Relaxed point defects in Na2SSe (P-3m1)

Each is one defect in a periodic cell, named by the atoms that it adds and removes. Nearby atoms may have rearranged, and its site needn't be the most stable one. Unless it was free, the lattice is the bulk crystal's, which may come from another functional.

One Se vacancy (Na28S14Se13, charge -2), relaxed in r2SCAN+rVV10:
55
Lattice="4.5309 0 -10.3885 2.2655 11.7717 0 11.3273 3.9239 0" pbc="T T T"
Na 11.368 4.014 -10.368
Na 9.004 7.924 -10.373
Na 13.611 7.92 -10.381
Na 11.279 11.641 -10.368
Na 6.742 3.903 -10.21
Se 13.416 13.139 -9.661
Se 6.739 1.264 -9.02
Se 9.009 5.285 -8.952
Se 13.594 5.225 -8.935
Se 11.329 9.116 -8.902
Se 6.703 9.165 -8.891
Se 15.814 9.215 -8.916
Na 13.562 10.908 -7.727
Na 15.448 14.146 -7.731
Na 9.422 2.375 -7.639
Na 4.516 2.615 -7.558
Na 6.769 6.541 -7.608
Na 11.337 6.504 -7.623
Na 9.05 10.445 -7.591
S 9.07 5.113 -6.653
S 9.145 13.109 -6.729
S 13.584 5.158 -6.637
S 4.483 5.269 -6.62
S 11.35 9.121 -6.605
S 6.792 9.163 -6.595
S 13.625 13.019 -6.024
Na 9.08 7.758 -5.253
Na 6.67 3.798 -5.154
Na 11.364 3.855 -5.17
Na 4.521 7.859 -5.152
Na 13.742 7.798 -5.143
Na 11.326 11.818 -5.118
Na 6.899 11.941 -5.119
S 9.131 10.285 -3.987
S 8.983 2.755 -3.834
S 11.366 6.513 -3.778
S 6.778 6.554 -3.781
S 4.672 10.551 -3.708
S 4.557 2.628 -3.644
S 13.629 10.413 -3.599
Na 13.605 13.139 -3.161
Na 2.381 1.376 -2.767
Na 9.065 5.294 -2.77
Na 11.368 9.116 -2.769
Na 6.839 9.169 -2.815
Na 4.551 5.133 -2.735
Na 8.883 13.291 -2.29
Se 9.091 10.505 -1.692
Se 11.387 14.478 -1.553
Se 11.393 6.519 -1.47
Se 6.774 6.57 -1.474
Se 4.554 10.531 -1.421
Se 2.328 6.406 -1.305
Na 11.297 11.829 -0.131
Na 13.547 15.651 -0.004

One S vacancy (Na28S13Se14, charge -2), relaxed in r2SCAN+rVV10:
55
Lattice="4.5309 0 -10.3885 2.2655 11.7717 0 11.3273 3.9239 0" pbc="T T T"
Na 9.098 7.916 -10.362
Na 15.834 4.214 -10.303
Na 13.376 7.791 -10.304
Se 15.909 8.542 -9.34
Se 9.11 5.304 -8.956
Se 11.323 9.324 -8.99
Se 13.449 5.109 -8.891
Se 6.743 9.014 -8.911
Se 13.654 12.878 -8.932
Se 6.77 1.323 -8.755
Na 9.099 2.557 -7.659
Na 6.527 6.207 -7.662
Na 9.009 10.421 -7.66
Na 15.84 14.277 -7.704
Na 13.872 10.194 -7.639
Na 4.539 2.702 -7.369
Na 11.346 6.51 -7.354
S 8.999 5.119 -6.675
S 11.341 9.205 -6.698
S 13.681 5.063 -6.599
S 6.794 8.977 -6.607
S 13.597 12.994 -6.631
S 9.076 12.975 -6.451
S 4.519 5.141 -6.042
Na 9.105 7.763 -5.252
Na 11.332 4 -5.191
Na 4.52 7.784 -5.152
Na 13.507 7.874 -5.192
Na 6.781 11.602 -5.207
Na 11.359 11.772 -5.232
Na 6.852 4.029 -5.075
S 11.337 6.541 -4.138
S 9.048 10.557 -3.817
S 9.073 2.765 -3.733
S 6.898 6.658 -3.671
S 4.522 10.562 -3.717
S 13.496 10.644 -3.734
Na 4.5 5.274 -3.11
Na 11.311 9.105 -2.925
Na 2.016 1.517 -2.688
Na 6.765 9.205 -2.675
Na 9.166 13.11 -2.738
Na 13.579 13.199 -2.671
Na 9.303 5.509 -2.64
Se 4.54 2.624 -2.097
Se 2.344 6.666 -1.454
Se 9.004 10.497 -1.515
Se 6.76 6.505 -1.392
Se 4.508 10.61 -1.415
Se 11.371 14.546 -1.426
Se 11.382 7.147 -1.015
Na 6.564 3.769 -0.189
Na 2.67 3.902 -0.211
Na 6.778 12.071 -0.183
Na 11.342 11.466 -0.024

One interstitial Se atom (Na28S14Se15, charge +2), relaxed in r2SCAN+rVV10:
57
Lattice="4.5309 0 -10.3885 2.2655 11.7717 0 11.3273 3.9239 0" pbc="T T T"
Se 9.018 2.601 -9.108
Se 13.613 5.219 -8.97
Se 15.842 9.192 -8.973
Se 6.836 1.287 -8.878
Se 9.034 5.17 -8.875
Se 11.278 9.083 -8.939
Se 6.779 9.191 -8.943
Se 13.542 13.056 -8.877
Na 6.706 6.593 -7.654
Na 4.453 2.674 -7.614
Na 11.399 6.518 -7.628
Na 9.064 10.343 -7.604
Na 13.551 10.354 -7.632
Na 15.896 14.419 -7.638
S 4.512 5.247 -6.667
S 13.602 5.211 -6.663
S 9.039 5.335 -6.638
S 11.32 9.088 -6.631
S 6.778 9.152 -6.638
S 8.943 12.988 -6.647
S 13.682 12.985 -6.637
Na 9.056 2.593 -6.389
Na 4.585 7.815 -5.191
Na 13.6 7.829 -5.201
Na 9.047 7.901 -5.167
Na 6.728 11.742 -5.196
Na 11.5 4.036 -5.096
Na 6.612 4.056 -5.126
Na 11.331 11.525 -5.112
S 4.53 2.602 -3.948
S 9.059 2.626 -3.781
S 6.797 6.567 -3.791
S 11.324 6.562 -3.805
S 13.624 10.45 -3.825
S 4.536 10.463 -3.806
S 9.047 10.472 -3.803
Na 2.273 1.326 -2.787
Na 4.538 5.224 -2.787
Na 9.044 5.255 -2.781
Na 11.334 9.133 -2.763
Na 6.807 9.168 -2.776
Na 9.045 13.068 -2.835
Na 13.604 13.063 -2.822
Se 4.536 2.602 -1.619
Se 2.283 6.545 -1.53
Se 11.284 6.503 -1.507
Se 6.785 6.579 -1.492
Se 4.496 10.471 -1.512
Se 9.117 10.45 -1.505
Se 11.334 14.352 -1.497
Na 2.125 3.975 -0.231
Na 6.899 3.988 -0.206
Na 6.81 11.59 -0.208
Na 11.27 3.896 -0.122
Na 4.495 7.905 -0.117
Na 11.395 11.734 -0.124
Na 9.052 7.851 -0.041

One interstitial Se atom (Na28S14Se15, charge -2), relaxed in r2SCAN+rVV10:
57
Lattice="4.5309 0 -10.3885 2.2655 11.7717 0 11.3273 3.9239 0" pbc="T T T"
Na 11.071 3.853 -10.364
Na 6.723 4.149 -10.328
Na 13.886 7.597 -10.296
Se 7.932 1.642 -9.325
Se 5.507 1.715 -9.342
Se 13.499 5.054 -9.01
Se 11.427 9.088 -9.008
Se 15.785 9.434 -8.99
Se 9.035 5.336 -8.892
Se 6.933 9.143 -8.923
Se 13.5 13.179 -8.807
Na 9.171 10.851 -7.859
Na 13.546 10.552 -7.675
Na 15.928 14.33 -7.656
Na 11.362 6.549 -7.57
Na 6.793 6.575 -7.646
Na 9.046 2.635 -7.041
Na 4.698 2.588 -6.825
S 13.623 5.167 -6.726
S 4.521 5.314 -6.698
S 11.323 9.207 -6.718
S 9.061 5.319 -6.597
S 6.86 9.168 -6.629
S 13.706 13.115 -6.518
S 9.202 12.95 -6.159
Na 9.145 7.957 -5.26
Na 11.432 4.089 -5.208
Na 4.597 7.801 -5.194
Na 13.552 7.913 -5.232
Na 6.926 11.723 -5.204
Na 6.828 3.98 -5.101
Na 11.339 11.678 -5.126
S 4.494 2.838 -4.024
S 11.3 6.64 -4.047
S 4.626 10.45 -3.865
S 9.216 2.765 -3.769
S 6.809 6.537 -3.755
S 13.633 10.52 -3.772
S 9.15 10.464 -3.608
Na 8.977 13.206 -3.258
Na 2.346 1.396 -3.061
Na 13.631 13.122 -2.882
Na 9.215 5.369 -2.776
Na 4.503 5.127 -2.668
Na 11.47 8.972 -2.705
Na 6.917 9.074 -2.733
Se 4.612 10.37 -1.57
Se 6.849 6.453 -1.45
Se 2.286 6.654 -1.473
Se 11.1 14.41 -1.517
Se 11.631 6.277 -1.425
Se 9.29 10.154 -1.335
Se 4.224 2.375 -1.229
Na 7.048 11.466 -0.306
Na 13.452 15.352 -0.307
Na 4.628 7.839 -0.012
Na 11.283 11.917 -0.042

One interstitial Se atom (Na28S14Se15, charge +1, atomic moments summing to 0.6 μB), loosely relaxed in r2SCAN+rVV10:
57
Lattice="4.5309 0 -10.3885 2.2655 11.7717 0 11.3273 3.9239 0" pbc="T T T"
Se 8.355 2.92 -9.169
Se 13.596 5.202 -9.005
Se 15.828 9.162 -8.978
Se 6.705 1.003 -8.885
Se 9.183 5.371 -8.884
Se 6.815 9.127 -8.927
Se 11.35 9.146 -8.904
Se 13.659 13.049 -8.845
Na 4.561 2.601 -7.65
Na 6.785 6.495 -7.688
Na 15.923 14.378 -7.674
Na 11.501 6.565 -7.616
Na 13.625 10.432 -7.637
Na 9.089 10.197 -7.536
S 4.57 5.192 -6.678
S 13.676 5.185 -6.7
Na 9.129 2.526 -6.631
S 9.182 5.331 -6.631
S 6.778 9.064 -6.622
S 11.418 9.094 -6.597
S 8.997 12.823 -6.639
S 13.731 13.013 -6.571
Na 11.514 4.003 -5.171
Na 4.575 7.804 -5.192
Na 13.689 7.808 -5.23
Na 6.755 11.722 -5.196
Na 6.697 4.02 -5.128
Na 9.057 7.851 -5.141
Na 11.341 11.585 -5.133
S 4.578 2.594 -3.973
S 9.051 2.628 -3.858
S 6.782 6.571 -3.759
S 11.324 6.562 -3.844
S 9.044 10.468 -3.778
S 13.608 10.467 -3.822
S 4.548 10.47 -3.746
Na 2.267 1.333 -2.815
Na 4.514 5.235 -2.793
Na 9.02 5.226 -2.79
Na 11.32 9.161 -2.815
Na 8.978 13.084 -2.816
Na 13.6 13.13 -2.821
Na 6.794 9.161 -2.706
Se 4.384 2.684 -1.592
Se 11.25 14.358 -1.565
Se 6.772 6.516 -1.454
Se 11.232 6.488 -1.548
Se 2.272 6.663 -1.53
Se 9.087 10.458 -1.476
Se 4.539 10.53 -1.444
Na 1.97 4.109 -0.396
Na 6.758 3.847 -0.051
Na 4.55 7.94 -0.081
Na 13.467 15.624 -0.13
Na 9.035 7.845 -0.029
Na 6.882 11.797 -0.026
Na 11.34 11.778 -0.04

One interstitial Se atom (Na28S14Se15, charge -1, atomic moments summing to 0.6 μB), relaxed in r2SCAN+rVV10:
57
Lattice="4.5309 0 -10.3885 2.2655 11.7717 0 11.3273 3.9239 0" pbc="T T T"
Na 13.817 7.773 -10.363
Na 6.706 3.92 -10.315
Se 4.791 1.497 -9.197
Se 13.404 5.224 -8.978
Se 6.903 9.09 -8.982
Se 11.387 9.159 -9.002
Se 9.067 5.256 -8.868
Se 15.86 9.361 -8.942
Se 13.652 13.155 -8.86
Se 7.303 1.459 -8.81
Na 9.09 10.584 -7.793
Na 13.59 10.558 -7.667
Na 16.002 14.411 -7.716
Na 6.84 6.576 -7.648
Na 11.286 6.649 -7.559
Na 9.325 2.781 -7.416
Na 4.607 2.764 -6.845
S 13.516 5.242 -6.716
S 6.919 9.216 -6.681
S 11.35 9.265 -6.698
S 4.551 5.419 -6.646
S 9.077 5.352 -6.565
S 13.79 13.138 -6.557
S 9.347 13.099 -6.544
Na 11.428 4.052 -5.158
Na 4.65 7.871 -5.187
Na 9.165 7.928 -5.215
Na 13.585 7.898 -5.175
Na 6.888 11.773 -5.245
Na 6.913 3.97 -5.136
Na 11.425 11.762 -5.148
S 4.595 2.635 -4.128
S 11.372 6.627 -3.944
S 4.625 10.48 -3.853
S 9.143 2.623 -3.826
S 6.829 6.526 -3.767
S 9.156 10.509 -3.789
S 13.688 10.453 -3.772
Na 13.658 13.044 -2.9
Na 2.46 1.392 -2.834
Na 9.161 5.259 -2.821
Na 6.947 9.103 -2.784
Na 8.869 13.133 -2.766
Na 4.57 5.025 -2.717
Na 11.424 9.047 -2.712
Se 4.704 10.338 -1.564
Se 11.19 14.324 -1.55
Se 11.454 6.27 -1.485
Se 2.305 6.54 -1.47
Se 6.887 6.491 -1.465
Se 9.185 10.395 -1.489
Se 4.474 2.566 -1.167
Na 13.598 15.22 -0.539
Na 6.944 11.706 -0.068
Na 6.694 3.896 -0.009
Na 4.609 7.754 -0.041
Na 11.338 11.839 -0.034

One interstitial S atom (Na28S15Se14, charge +2), relaxed in r2SCAN+rVV10:
57
Lattice="4.5309 0 -10.3885 2.2655 11.7717 0 11.3273 3.9239 0" pbc="T T T"
S 8.951 2.629 -9.082
Se 13.619 5.218 -8.971
Se 15.855 9.184 -8.969
Se 6.92 1.374 -8.887
Se 9.008 5.065 -8.888
Se 11.266 9.077 -8.946
Se 6.799 9.193 -8.941
Se 13.54 13.05 -8.892
Na 13.544 10.354 -7.662
Na 15.886 14.402 -7.657
Na 4.454 2.673 -7.618
Na 11.403 6.516 -7.636
Na 6.715 6.585 -7.647
Na 9.069 10.347 -7.6
S 4.511 5.241 -6.663
S 13.607 5.201 -6.663
S 9.047 5.319 -6.667
S 8.951 12.988 -6.671
S 13.673 12.978 -6.651
S 11.322 9.082 -6.638
S 6.779 9.153 -6.638
Na 9.067 2.581 -6.45
Na 4.574 7.819 -5.187
Na 13.601 7.831 -5.199
Na 9.042 7.908 -5.165
Na 6.719 11.744 -5.19
Na 11.497 4.019 -5.1
Na 6.613 4.05 -5.117
Na 11.337 11.542 -5.116
S 4.529 2.609 -3.901
S 9.057 2.627 -3.812
S 6.793 6.569 -3.788
S 11.321 6.562 -3.815
S 4.538 10.469 -3.793
S 9.041 10.483 -3.815
S 13.622 10.456 -3.817
Na 2.272 1.326 -2.779
Na 4.535 5.232 -2.771
Na 9.042 5.252 -2.779
Na 11.322 9.141 -2.774
Na 6.809 9.167 -2.763
Na 9.042 13.075 -2.819
Na 13.607 13.078 -2.809
Se 4.521 2.61 -1.583
Se 11.282 6.509 -1.514
Se 2.266 6.551 -1.521
Se 6.791 6.567 -1.484
Se 4.514 10.475 -1.492
Se 9.116 10.458 -1.515
Se 11.33 14.363 -1.529
Na 6.885 3.945 -0.179
Na 2.133 3.974 -0.24
Na 6.844 11.629 -0.181
Na 11.266 3.893 -0.128
Na 4.489 7.896 -0.131
Na 11.378 11.762 -0.1
Na 9.054 7.854 -0.049

One interstitial S atom (Na28S15Se14, charge -2), loosely relaxed in r2SCAN+rVV10:
57
Lattice="4.5309 0 -10.3885 2.2655 11.7717 0 11.3273 3.9239 0" pbc="T T T"
Na 9.181 7.839 -10.377
Na 15.861 11.877 -10.387
Na 6.794 4.103 -10.339
Na 13.871 7.613 -10.289
S 7.855 1.65 -9.463
Se 5.603 1.676 -9.355
Se 13.531 5.085 -8.971
Se 11.442 9.136 -9.012
Se 9.064 5.325 -8.91
Se 6.981 9.156 -8.888
Se 15.82 9.37 -8.932
Se 13.588 13.146 -8.844
Na 9.222 10.983 -7.899
Na 13.57 10.551 -7.663
Na 15.937 14.342 -7.65
Na 6.809 6.562 -7.63
Na 11.363 6.566 -7.558
Na 8.964 2.57 -7.256
Na 4.694 2.584 -6.882
S 13.623 5.183 -6.682
S 11.304 9.241 -6.724
S 4.528 5.306 -6.637
S 9.063 5.271 -6.618
S 6.844 9.156 -6.602
S 13.666 13.136 -6.545
S 9.16 12.997 -6.095
Na 11.376 4.062 -5.251
Na 9.139 7.955 -5.264
Na 4.57 7.826 -5.191
Na 13.517 7.924 -5.218
Na 6.928 11.699 -5.188
Na 6.875 3.955 -5.099
Na 11.319 11.718 -5.114
S 11.279 6.633 -4.059
S 4.499 2.849 -3.949
S 4.612 10.436 -3.852
S 6.806 6.537 -3.754
S 13.604 10.52 -3.759
S 9.216 2.752 -3.739
S 9.152 10.438 -3.588
Na 9.001 13.178 -3.237
Na 2.246 1.361 -3.1
Na 9.222 5.359 -2.767
Na 13.622 13.119 -2.84
Na 4.512 5.213 -2.698
Na 11.447 8.952 -2.682
Na 6.913 9.071 -2.708
Se 4.607 10.366 -1.556
Se 4.22 2.441 -1.477
Se 2.289 6.639 -1.458
Se 11.104 14.377 -1.486
Se 11.621 6.267 -1.377
Se 6.863 6.441 -1.447
Se 9.262 10.181 -1.309
Na 7.031 11.574 -0.282
Na 13.432 15.349 -0.279
Na 6.534 3.817 -0.004

One interstitial S atom (Na28S15Se14, charge +1, atomic moments summing to 0.6 μB), loosely relaxed in r2SCAN+rVV10:
57
Lattice="4.5309 0 -10.3885 2.2655 11.7717 0 11.3273 3.9239 0" pbc="T T T"
S 8.278 2.84 -9.163
Se 13.587 5.206 -8.994
Se 15.845 9.152 -8.966
Se 6.726 1.128 -8.893
Se 9.139 5.332 -8.927
Se 6.842 9.167 -8.928
Se 11.339 9.17 -8.915
Se 13.688 13.027 -8.852
Na 6.795 6.523 -7.694
Na 15.924 14.377 -7.671
Na 4.524 2.615 -7.634
Na 11.472 6.576 -7.634
Na 13.634 10.425 -7.639
Na 9.101 10.25 -7.54
Na 9.156 2.551 -6.762
S 4.582 5.201 -6.665
S 13.653 5.184 -6.686
S 9.163 5.312 -6.675
S 8.994 12.874 -6.651
S 6.795 9.086 -6.622
S 11.41 9.104 -6.605
S 13.73 13.005 -6.566
Na 11.489 3.981 -5.166
Na 4.578 7.812 -5.187
Na 9.061 7.848 -5.168
Na 13.682 7.81 -5.221
Na 6.747 11.719 -5.183
Na 6.706 4.004 -5.126
Na 11.354 11.608 -5.136
S 4.577 2.595 -3.938
S 9.055 2.62 -3.881
S 6.785 6.566 -3.757
S 11.322 6.555 -3.835
S 9.045 10.465 -3.786
S 13.61 10.459 -3.818
S 4.547 10.465 -3.738
Na 2.252 1.315 -2.812
Na 4.521 5.224 -2.778
Na 9.025 5.218 -2.788
Na 11.319 9.158 -2.806
Na 8.994 13.08 -2.802
Na 13.599 13.116 -2.82
Na 6.8 9.157 -2.698
Se 4.371 2.658 -1.58
Se 11.257 14.356 -1.58
Se 11.238 6.498 -1.537
Se 2.273 6.64 -1.525
Se 9.088 10.464 -1.481
Se 6.779 6.502 -1.449
Se 4.541 10.515 -1.433
Na 2.01 4.085 -0.346
Na 11.198 3.861 -0.138
Na 4.548 7.923 -0.081
Na 6.734 3.8 -0.022
Na 9.035 7.855 -0.03
Na 6.901 11.844 -0.03
Na 11.351 11.777 -0.031

One interstitial S atom (Na28S15Se14, charge -1, atomic moments summing to 0.6 μB), loosely relaxed in r2SCAN+rVV10:
57
Lattice="4.5309 0 -10.3885 2.2655 11.7717 0 11.3273 3.9239 0" pbc="T T T"
Na 11.174 3.879 -10.376
Na 9.165 7.849 -10.363
Na 15.874 11.812 -10.37
Na 6.809 4.048 -10.344
Na 13.768 7.71 -10.308
S 7.79 1.564 -9.489
Se 5.627 1.554 -9.372
Se 11.377 9.164 -8.953
Se 13.522 5.161 -8.947
Se 9.068 5.305 -8.888
Se 6.944 9.139 -8.921
Se 15.836 9.281 -8.869
Se 13.619 13.136 -8.908
Na 9.162 10.931 -7.822
Na 13.566 10.535 -7.65
Na 15.953 14.365 -7.664
Na 6.814 6.565 -7.615
Na 11.35 6.581 -7.609
Na 8.973 2.616 -7.356
Na 4.66 2.658 -7.016
S 13.62 5.227 -6.652
S 11.301 9.229 -6.661
S 4.529 5.328 -6.567
S 9.092 5.284 -6.592
S 6.882 9.187 -6.631
S 13.651 13.135 -6.606
S 9.127 13.082 -6.119
Na 11.397 4.018 -5.253
Na 4.585 7.868 -5.206
Na 9.114 7.925 -5.249
Na 13.529 7.919 -5.189
Na 6.902 11.726 -5.207
Na 6.89 3.963 -5.114
Na 11.336 11.755 -5.148
S 11.314 6.605 -3.913
S 9.257 2.736 -3.758
S 4.488 2.758 -3.849
S 4.62 10.429 -3.838
S 6.813 6.543 -3.744
S 9.143 10.394 -3.674
S 13.618 10.499 -3.747
Na 9.077 13.113 -3.253
Na 2.268 1.26 -2.928
Na 9.137 5.288 -2.764
Na 13.64 13.079 -2.815
Na 4.537 5.251 -2.712
Na 6.881 9.102 -2.728
Na 11.438 9.06 -2.704
Se 4.406 2.538 -1.521
Se 11.503 6.37 -1.479
Se 4.594 10.393 -1.536
Se 11.106 14.304 -1.516
Se 6.861 6.484 -1.437
Se 2.311 6.603 -1.438
Se 9.238 10.247 -1.389
Na 7.056 11.56 -0.258
Na 13.376 15.317 -0.297

Na in place of one Se atom (Na29S14Se13, charge +1), relaxed in r2SCAN+rVV10:
56
Lattice="4.5309 0 -10.3885 2.2655 11.7717 0 11.3273 3.9239 0" pbc="T T T"
Na 13.585 7.852 -10.376
Na 6.432 4.127 -10.267
Na 11.675 4.14 -10.289
Na 11.33 11.361 -10.276
Se 6.819 1.325 -9.109
Se 9.048 5.191 -9.117
Se 13.561 13.107 -9.116
Se 6.795 9.143 -8.927
Se 13.755 5.294 -8.831
Se 11.288 8.987 -8.829
Se 15.72 9.261 -8.824
Na 9.052 2.613 -7.616
Na 4.571 2.679 -7.559
Na 6.784 6.548 -7.631
Na 11.362 6.465 -7.568
Na 9.049 10.438 -7.64
Na 13.512 10.46 -7.566
Na 15.886 14.39 -7.641
S 9.042 5.176 -6.795
S 9.106 13.076 -6.788
S 13.559 13.11 -6.799
S 6.797 9.166 -6.622
S 13.616 5.203 -6.54
S 4.525 5.279 -6.534
S 11.316 9.112 -6.538
Na 11.316 3.917 -5.23
Na 9.048 7.843 -5.217
Na 4.534 7.881 -5.231
Na 11.316 11.772 -5.222
Na 6.688 3.855 -5.091
Na 13.709 7.777 -5.074
Na 6.818 11.896 -5.107
S 9.073 2.642 -3.856
S 6.815 6.559 -3.808
S 11.304 6.556 -3.787
S 9.067 10.448 -3.802
S 4.539 10.455 -3.829
S 13.569 10.485 -3.812
S 4.551 2.617 -3.273
Na 2.24 1.295 -2.884
Na 4.54 5.28 -2.878
Na 9.053 5.241 -2.784
Na 11.336 9.147 -2.798
Na 6.804 9.168 -2.8
Na 9.097 13.052 -2.848
Na 13.594 13.088 -2.785
Se 11.288 14.362 -1.553
Se 2.319 6.528 -1.513
Se 11.35 6.49 -1.486
Se 6.771 6.552 -1.505
Se 4.526 10.514 -1.53
Se 9.086 10.494 -1.5
Na 4.508 2.626 -0.56
Na 4.514 7.89 -0.046
Na 11.371 11.768 -0.039
Na 13.575 15.641 -0.037

Na in place of one Se atom (Na29S14Se13, charge -1), relaxed in r2SCAN+rVV10:
56
Lattice="4.5309 0 -10.3885 2.2655 11.7717 0 11.3273 3.9239 0" pbc="T T T"
Na 13.581 7.811 -10.366
Na 6.306 4.11 -10.098
Se 13.302 13.268 -9.748
Se 6.756 1.362 -9.096
Se 8.883 5.247 -9.127
Se 13.699 5.228 -8.86
Se 11.273 9.03 -8.891
Se 6.702 9.177 -8.91
Se 15.563 9.342 -8.779
Na 13.427 10.956 -7.726
Na 15.463 14.163 -7.736
Na 9.432 2.401 -7.586
Na 11.335 6.458 -7.624
Na 6.75 6.565 -7.612
Na 9.046 10.474 -7.638
Na 4.521 2.645 -7.533
S 9.064 5.111 -6.817
S 9.16 13.13 -6.792
S 13.598 5.177 -6.57
S 11.357 9.127 -6.604
S 6.787 9.198 -6.615
S 4.537 5.244 -6.518
S 13.651 13.023 -6.067
Na 9.083 7.829 -5.29
Na 11.338 3.842 -5.21
Na 4.539 7.86 -5.197
Na 6.684 3.782 -5.125
Na 13.714 7.832 -5.129
Na 11.372 11.808 -5.121
Na 6.883 11.922 -5.11
S 8.974 2.71 -3.86
S 9.154 10.38 -3.91
S 11.334 6.516 -3.806
S 6.842 6.558 -3.849
S 4.689 10.499 -3.746
S 13.599 10.412 -3.624
S 4.561 2.623 -3.386
Na 13.644 13.118 -3.193
Na 2.282 1.303 -2.91
Na 4.579 5.261 -2.885
Na 9.072 5.255 -2.824
Na 11.401 9.076 -2.782
Na 6.876 9.156 -2.843
Na 9.063 13.117 -2.437
Se 9.174 10.34 -1.611
Se 11.505 14.422 -1.591
Se 11.4 6.447 -1.498
Se 6.787 6.562 -1.544
Se 4.624 10.534 -1.459
Se 2.38 6.382 -1.333
Na 4.335 2.727 -0.624
Na 11.278 11.851 -0.09
Na 7.116 4.1 -0.043
Na 4.463 7.931 -0.036
Na 6.878 11.408 -0.027
Na 2.292 11.703 -0.029

Na in place of one S atom (Na29S13Se14, charge -1), relaxed in r2SCAN+rVV10:
56
Lattice="4.5309 0 -10.3885 2.2655 11.7717 0 11.3273 3.9239 0" pbc="T T T"
Na 4.53 0.17 -10.274
Na 9.088 7.886 -10.33
Se 15.875 9.113 -9.507
Se 11.358 9.255 -8.955
Se 9.051 5.288 -8.907
Se 6.786 9.141 -8.939
Se 13.596 12.992 -8.894
Se 13.592 5.213 -8.752
Se 6.721 1.399 -8.709
Na 4.483 3.023 -7.837
Na 6.424 6.139 -7.659
Na 13.979 10.172 -7.656
Na 9.033 10.42 -7.707
Na 15.825 14.284 -7.696
Na 9.078 2.578 -7.617
Na 11.37 6.583 -7.631
S 6.752 8.783 -6.672
S 11.309 9.212 -6.661
S 9.184 5.188 -6.62
S 13.594 12.947 -6.593
S 13.723 5.073 -6.446
S 8.952 12.914 -6.414
S 4.547 4.864 -5.791
Na 6.736 11.165 -5.355
Na 11.367 3.858 -5.19
Na 9.141 7.848 -5.176
Na 11.304 11.757 -5.221
Na 7.092 4.242 -5.054
Na 4.51 7.671 -5.12
Na 13.299 8.14 -5.045
Na 4.543 2.379 -4.854
S 11.355 6.422 -3.882
S 8.998 10.601 -3.829
S 13.473 10.685 -3.77
S 9.056 2.73 -3.67
S 4.52 10.468 -3.681
S 6.956 6.714 -3.624
Na 4.546 5.303 -2.976
Na 13.566 13.194 -2.67
Na 2.151 1.271 -2.637
Na 9.132 5.316 -2.613
Na 6.771 9.21 -2.595
Na 9.168 13.105 -2.639
Na 11.339 9.365 -2.397
Se 4.504 2.61 -2.007
Se 11.343 6.742 -1.561
Se 2.39 6.685 -1.496
Se 8.977 10.544 -1.518
Se 4.512 10.501 -1.37
Se 11.345 14.488 -1.358
Se 6.802 6.534 -1.342
Na 2.416 3.957 -0.19
Na 6.546 3.807 -0.112
Na 6.764 12.017 -0.082
Na 9.035 7.888 -0.038
Na 11.357 11.754 -0.026

Se in place of one Na atom (Na27S14Se15, charge +1), relaxed in r2SCAN+rVV10:
56
Lattice="4.5309 0 -10.3885 2.2655 11.7717 0 11.3273 3.9239 0" pbc="T T T"
Na 9.059 7.861 -10.384
Se 9.063 5.232 -8.896
Se 6.763 9.131 -8.888
Se 11.332 9.179 -8.915
Se 13.587 13.114 -8.888
Se 4.495 2.602 -8.825
Se 6.739 1.316 -8.735
Se 13.619 5.236 -8.725
Se 15.852 9.076 -8.743
Na 9.12 2.652 -7.561
Na 9.097 10.37 -7.56
Na 13.528 10.518 -7.583
Na 6.857 6.598 -7.546
Na 11.216 6.568 -7.527
Na 15.864 14.298 -7.541
S 8.992 5.208 -6.586
S 11.377 9.12 -6.604
S 6.831 9.199 -6.579
S 13.59 13.08 -6.581
S 13.376 5.112 -6.514
S 4.522 5.444 -6.534
S 9.255 12.959 -6.522
Na 6.713 3.878 -5.233
Na 13.644 7.796 -5.229
Na 6.793 11.877 -5.238
Na 11.225 3.905 -5.112
Na 9.098 7.834 -5.12
Na 4.546 7.955 -5.121
Na 11.42 11.718 -5.122
S 4.519 2.621 -3.76
S 6.797 6.548 -3.771
S 11.334 6.532 -3.794
S 4.531 10.522 -3.753
S 9.09 10.478 -3.787
S 13.627 10.471 -3.752
S 9.037 2.608 -3.75
Na 4.543 5.23 -2.763
Na 9.052 5.233 -2.764
Na 11.356 9.124 -2.773
Na 6.815 9.171 -2.784
Na 9.049 13.081 -2.768
Na 2.256 1.329 -2.739
Na 13.61 13.094 -2.728
Se 4.545 2.605 -1.462
Se 6.764 6.541 -1.468
Se 11.321 6.526 -1.451
Se 2.271 6.565 -1.452
Se 4.582 10.456 -1.453
Se 9.09 10.458 -1.489
Se 11.309 14.384 -1.452
Na 6.754 3.912 -0.069
Na 2.359 3.976 -0.112
Na 8.953 7.891 -0.13
Na 6.867 11.756 -0.081
Na 11.298 11.809 -0.074
Na 13.603 15.565 -0.116
